Relaxed structures from a DFT study of cyclo[CH2CH2CH2CH2CH2] adsorbed on Al/Co-terminated CoAl(110)

They can include metastable forms and reference structures, such as a clean host or a free molecule. Learned potentials proposed many of the starting structures, and made any amorphous part.

A slab (Al32C5Co32H10), relaxed in rev-vdW-DF2 with the first 32 atoms held:
79
Lattice="9.8332 0 0 -3.2777 9.2708 0 0 0 25" pbc="T T F"
Al 0 0 6
Co 2.458 0 6
Al 4.917 0 6
Co 7.375 0 6
Co -0.819 2.318 6
Al 1.639 2.318 6
Co 4.097 2.318 6
Al 6.555 2.318 6
Al -1.639 4.635 6
Co 0.819 4.635 6
Al 3.278 4.635 6
Co 5.736 4.635 6
Co -2.458 6.953 6
Al 0 6.953 6
Co 2.458 6.953 6
Al 4.917 6.953 6
Co 0.819 1.159 8.007
Al 3.278 1.159 8.007
Co 5.736 1.159 8.007
Al 8.194 1.159 8.007
Al 0 3.477 8.007
Co 2.458 3.477 8.007
Al 4.917 3.477 8.007
Co 7.375 3.477 8.007
Co -0.819 5.794 8.007
Al 1.639 5.794 8.007
Co 4.097 5.794 8.007
Al 6.555 5.794 8.007
Al -1.639 8.112 8.007
Co 0.819 8.112 8.007
Al 3.278 8.112 8.007
Co 5.736 8.112 8.007
Al 0 0 10.013
Al 4.917 -0.001 10.017
Co 7.374 0.002 9.996
Al 1.636 2.315 10.029
Co 4.089 2.319 9.998
Al 6.556 2.317 10.019
Co 9.011 2.318 9.996
Al -1.638 4.636 10.017
Co 0.824 4.629 10
Al 3.278 4.636 10.03
Co 5.732 4.642 9.998
Co -2.455 6.954 9.994
Al 0 6.953 10.02
Co 2.466 6.951 10
Al 4.919 6.957 10.029
Co -0.819 9.268 9.994
Co 0.806 1.14 11.942
Co 5.729 1.156 11.944
Co 7.374 3.483 11.945
Co -0.818 5.788 11.944
Co 0.826 8.114 11.944
Co 5.749 8.131 11.943
Co 2.456 3.474 11.979
Co 4.101 5.797 11.978
Al 3.27 1.142 12.12
Al -0.013 3.466 12.124
Al 4.933 3.464 12.081
Al 1.624 5.806 12.095
Al 6.57 5.807 12.119
Al -1.63 8.106 12.149
Al 3.284 8.126 12.127
Al 8.185 1.165 12.151
H 2.52 3.545 14.063
H 4.099 5.664 14.075
H 4.32 2.295 15.032
H 5.757 4.202 14.959
H 1.828 5.715 15.001
C 2.585 3.642 15.188
C 4.027 5.543 15.197
C 2.595 5.13 15.537
H 1.725 3.081 15.581
C 4.899 4.353 15.637
H 4.339 6.51 15.617
C 3.95 3.121 15.663
H 5.322 4.54 16.636
H 2.408 5.264 16.617
H 3.863 2.72 16.685

A slab (Al32C5Co32H10), relaxed in rev-vdW-DF2 with the first 32 atoms held:
79
Lattice="9.8332 0 0 -3.2777 9.2708 0 0 0 25" pbc="T T F"
Al 0 0 6
Co 2.458 0 6
Al 4.917 0 6
Co 7.375 0 6
Co -0.819 2.318 6
Al 1.639 2.318 6
Co 4.097 2.318 6
Al 6.555 2.318 6
Al -1.639 4.635 6
Co 0.819 4.635 6
Al 3.278 4.635 6
Co 5.736 4.635 6
Co -2.458 6.953 6
Al 0 6.953 6
Co 2.458 6.953 6
Al 4.917 6.953 6
Co 0.819 1.159 8.007
Al 3.278 1.159 8.007
Co 5.736 1.159 8.007
Al 8.194 1.159 8.007
Al 0 3.477 8.007
Co 2.458 3.477 8.007
Al 4.917 3.477 8.007
Co 7.375 3.477 8.007
Co -0.819 5.794 8.007
Al 1.639 5.794 8.007
Co 4.097 5.794 8.007
Al 6.555 5.794 8.007
Al -1.639 8.112 8.007
Co 0.819 8.112 8.007
Al 3.278 8.112 8.007
Co 5.736 8.112 8.007
Al 0.003 0.003 10.029
Co 2.461 0 9.995
Al 4.916 0 10.019
Co -0.82 2.321 9.994
Al 1.639 2.318 10.013
Co 4.098 2.315 9.996
Al 6.555 2.318 10.017
Al -1.639 4.636 10.019
Co 0.817 4.635 9.994
Al 3.275 4.632 10.029
Co 5.728 4.638 10
Co 2.462 6.946 9.998
Al 0 6.953 10.017
Al 4.917 6.953 10.03
Co 7.37 6.96 10
Co 4.105 9.269 9.998
Co 0.833 1.178 11.942
Co 5.743 1.161 11.944
Co 2.445 3.457 11.943
Co 7.369 3.475 11.944
Co -0.82 5.801 11.944
Co 0.82 8.105 11.945
Co 4.094 5.791 11.978
Co 5.738 8.116 11.979
Al 8.202 1.176 12.119
Al -0.009 3.483 12.149
Al 4.91 3.461 12.125
Al 1.625 5.781 12.119
Al 6.572 5.783 12.093
Al -1.626 8.123 12.125
Al 3.26 8.124 12.08
Al 3.287 1.153 12.151
H 4.122 5.897 14.061
H 5.649 8.052 14.052
H 6.402 5.903 14.978
H 2.411 7.274 14.995
H 3.793 9.222 14.995
C 4.199 6.005 15.184
C 5.58 7.95 15.176
C 5.618 6.461 15.519
H 3.922 5.022 15.591
C 3.294 7.158 15.646
C 4.195 8.426 15.644
H 6.419 8.538 15.575
H 5.813 6.328 16.598
H 2.911 6.956 16.658
H 4.266 8.854 16.656

A slab (Al32C5Co32H10), relaxed in rev-vdW-DF2 with the first 32 atoms held:
79
Lattice="9.8332 0 0 -3.2777 9.2708 0 0 0 25" pbc="T T F"
Al 0 0 6
Co 2.458 0 6
Al 4.917 0 6
Co 7.375 0 6
Co -0.819 2.318 6
Al 1.639 2.318 6
Co 4.097 2.318 6
Al 6.555 2.318 6
Al -1.639 4.635 6
Co 0.819 4.635 6
Al 3.278 4.635 6
Co 5.736 4.635 6
Co -2.458 6.953 6
Al 0 6.953 6
Co 2.458 6.953 6
Al 4.917 6.953 6
Co 0.819 1.159 8.007
Al 3.278 1.159 8.007
Co 5.736 1.159 8.007
Al 8.194 1.159 8.007
Al 0 3.477 8.007
Co 2.458 3.477 8.007
Al 4.917 3.477 8.007
Co 7.375 3.477 8.007
Co -0.819 5.794 8.007
Al 1.639 5.794 8.007
Co 4.097 5.794 8.007
Al 6.555 5.794 8.007
Al -1.639 8.112 8.007
Co 0.819 8.112 8.007
Al 3.278 8.112 8.007
Co 5.736 8.112 8.007
Co 2.453 0.005 10.001
Al 4.917 0.001 10.018
Co -0.812 2.313 10.004
Al 1.64 2.319 10.03
Co 4.099 2.321 9.993
Al 6.556 2.317 10.019
Al -1.638 4.635 10.019
Co 0.822 4.636 9.996
Al 3.28 4.639 10.017
Co 5.739 4.634 9.998
Al 4.914 6.949 10.017
Co 7.372 6.95 9.992
Al 0 6.951 10.019
Co 2.456 6.955 9.998
Co 4.096 9.268 9.995
Al 6.554 9.27 10.028
Co 5.736 1.159 11.943
Co 2.471 3.494 11.942
Co 7.381 3.474 11.943
Co -0.821 5.792 11.945
Co 4.096 5.793 11.946
Co 0.815 8.117 11.941
Co 5.724 8.096 11.941
Co 0.822 1.154 11.988
Al 3.292 1.171 12.107
Al 8.179 1.153 12.113
Al 0.005 3.49 12.12
Al 4.925 3.479 12.148
Al 1.638 5.803 12.149
Al 6.554 5.786 12.145
Al -1.641 8.091 12.095
Al 3.27 8.109 12.146
H 0.88 1.044 13.995
H 6.092 8.488 14.793
H -0.088 8.991 14.794
C 0.686 1.063 15.114
H -1.688 7.31 15.09
H -0.033 1.878 15.281
H 2.657 2.023 15.362
C -3.089 8.954 15.553
C 2.029 1.242 15.821
C -1.808 8.121 15.828
C -0.62 9.112 15.756
H 0.125 8.943 16.546
H 6.141 9.055 16.47
H -1.864 7.635 16.813
H 1.851 1.539 16.869

A slab (Al32C5Co32H10), relaxed in rev-vdW-DF2 with the first 32 atoms held:
79
Lattice="9.8332 0 0 -3.2777 9.2708 0 0 0 25" pbc="T T F"
Al 0 0 6
Co 2.458 0 6
Al 4.917 0 6
Co 7.375 0 6
Co -0.819 2.318 6
Al 1.639 2.318 6
Co 4.097 2.318 6
Al 6.555 2.318 6
Al -1.639 4.635 6
Co 0.819 4.635 6
Al 3.278 4.635 6
Co 5.736 4.635 6
Co -2.458 6.953 6
Al 0 6.953 6
Co 2.458 6.953 6
Al 4.917 6.953 6
Co 0.819 1.159 8.007
Al 3.278 1.159 8.007
Co 5.736 1.159 8.007
Al 8.194 1.159 8.007
Al 0 3.477 8.007
Co 2.458 3.477 8.007
Al 4.917 3.477 8.007
Co 7.375 3.477 8.007
Co -0.819 5.794 8.007
Al 1.639 5.794 8.007
Co 4.097 5.794 8.007
Al 6.555 5.794 8.007
Al -1.639 8.112 8.007
Co 0.819 8.112 8.007
Al 3.278 8.112 8.007
Co 5.736 8.112 8.007
Al 0 0 10.03
Co 2.453 0.007 10
Al 4.916 0 10.017
Co -0.811 2.316 9.998
Al 1.642 2.321 10.029
Co 4.1 2.318 9.995
Al 6.555 2.318 10.019
Al -1.639 4.636 10.017
Co 0.819 4.638 9.994
Al 3.278 4.636 10.013
Co 5.737 4.633 9.996
Al 4.914 6.95 10.029
Al 0 6.953 10.019
Co 2.455 6.953 9.994
Co 7.367 6.956 10
Co 4.101 9.264 9.997
Co 5.736 1.152 11.945
Co 2.472 3.496 11.942
Co 7.382 3.479 11.944
Co -0.826 5.793 11.944
Co 4.084 5.776 11.943
Co 0.818 8.119 11.944
Co 0.821 1.163 11.979
Co 5.733 8.109 11.977
Al 3.291 1.17 12.124
Al 8.177 1.171 12.08
Al 0.008 3.495 12.118
Al 1.631 5.801 12.149
Al 6.549 5.78 12.127
Al -1.623 8.101 12.094
Al 3.264 8.099 12.12
Al 4.926 3.471 12.151
H 0.736 1.115 14.043
H 5.763 8.231 14.073
H 7.336 0.355 14.988
H 8.72 2.301 14.984
H -1.79 8.244 14.989
C 0.67 1.022 15.17
C 5.841 8.351 15.194
C -2.572 8.808 15.525
C 8.215 0.241 15.645
C 9.12 1.506 15.636
H 1.511 1.613 15.561
H 5.562 7.374 15.613
H -0.64 1.938 16.646
H -2.377 8.684 16.605
H 7.826 0.048 16.656

A slab (Al32C5Co32H10), relaxed in rev-vdW-DF2 with the first 32 atoms held:
79
Lattice="9.8332 0 0 -3.2777 9.2708 0 0 0 25" pbc="T T F"
Al 0 0 6
Co 2.458 0 6
Al 4.917 0 6
Co 7.375 0 6
Co -0.819 2.318 6
Al 1.639 2.318 6
Co 4.097 2.318 6
Al 6.555 2.318 6
Al -1.639 4.635 6
Co 0.819 4.635 6
Al 3.278 4.635 6
Co 5.736 4.635 6
Co -2.458 6.953 6
Al 0 6.953 6
Co 2.458 6.953 6
Al 4.917 6.953 6
Co 0.819 1.159 8.007
Al 3.278 1.159 8.007
Co 5.736 1.159 8.007
Al 8.194 1.159 8.007
Al 0 3.477 8.007
Co 2.458 3.477 8.007
Al 4.917 3.477 8.007
Co 7.375 3.477 8.007
Co -0.819 5.794 8.007
Al 1.639 5.794 8.007
Co 4.097 5.794 8.007
Al 6.555 5.794 8.007
Al -1.639 8.112 8.007
Co 0.819 8.112 8.007
Al 3.278 8.112 8.007
Co 5.736 8.112 8.007
Al 0 0 10.019
Co 2.461 0.002 9.994
Al 4.919 0.004 10.017
Al 1.638 2.317 10.018
Co 4.095 2.319 9.998
Al 6.553 2.314 10.017
Co 9.011 2.316 9.994
Co 0.812 4.64 10.002
Al 3.279 4.636 10.018
Co 5.735 4.633 9.995
Al 8.193 4.635 10.03
Co -2.451 6.948 10.004
Al 0 6.955 10.028
Co 2.46 6.957 9.993
Al 4.917 6.952 10.019
Co 4.1 9.269 9.998
Co 0.819 1.16 11.943
Co 5.736 1.16 11.946
Co 2.452 3.479 11.941
Co 7.362 3.459 11.941
Co 4.098 5.796 11.945
Co 0.83 8.13 11.941
Co 5.74 8.108 11.942
Co -0.816 5.795 11.989
Al 3.278 1.167 12.146
Al 8.194 1.151 12.148
Al -0.006 3.461 12.109
Al 4.908 3.474 12.149
Al 1.656 5.803 12.101
Al 6.542 5.786 12.117
Al -1.639 8.13 12.111
Al 3.285 8.116 12.146
H -0.742 5.79 13.986
H 1.195 3.965 14.855
H 0.527 7.659 14.852
C -0.859 5.969 15.102
H 2.257 6.027 15.062
H -1.862 6.401 15.235
H -1.175 3.8 15.346
C 0.285 6.865 15.58
C 0.893 4.467 15.793
C -0.636 4.638 15.817
C 1.476 5.904 15.831
H -0.013 7.368 16.514
H 1.26 3.837 16.615
H 1.958 6.12 16.796
H -1.001 4.721 16.856
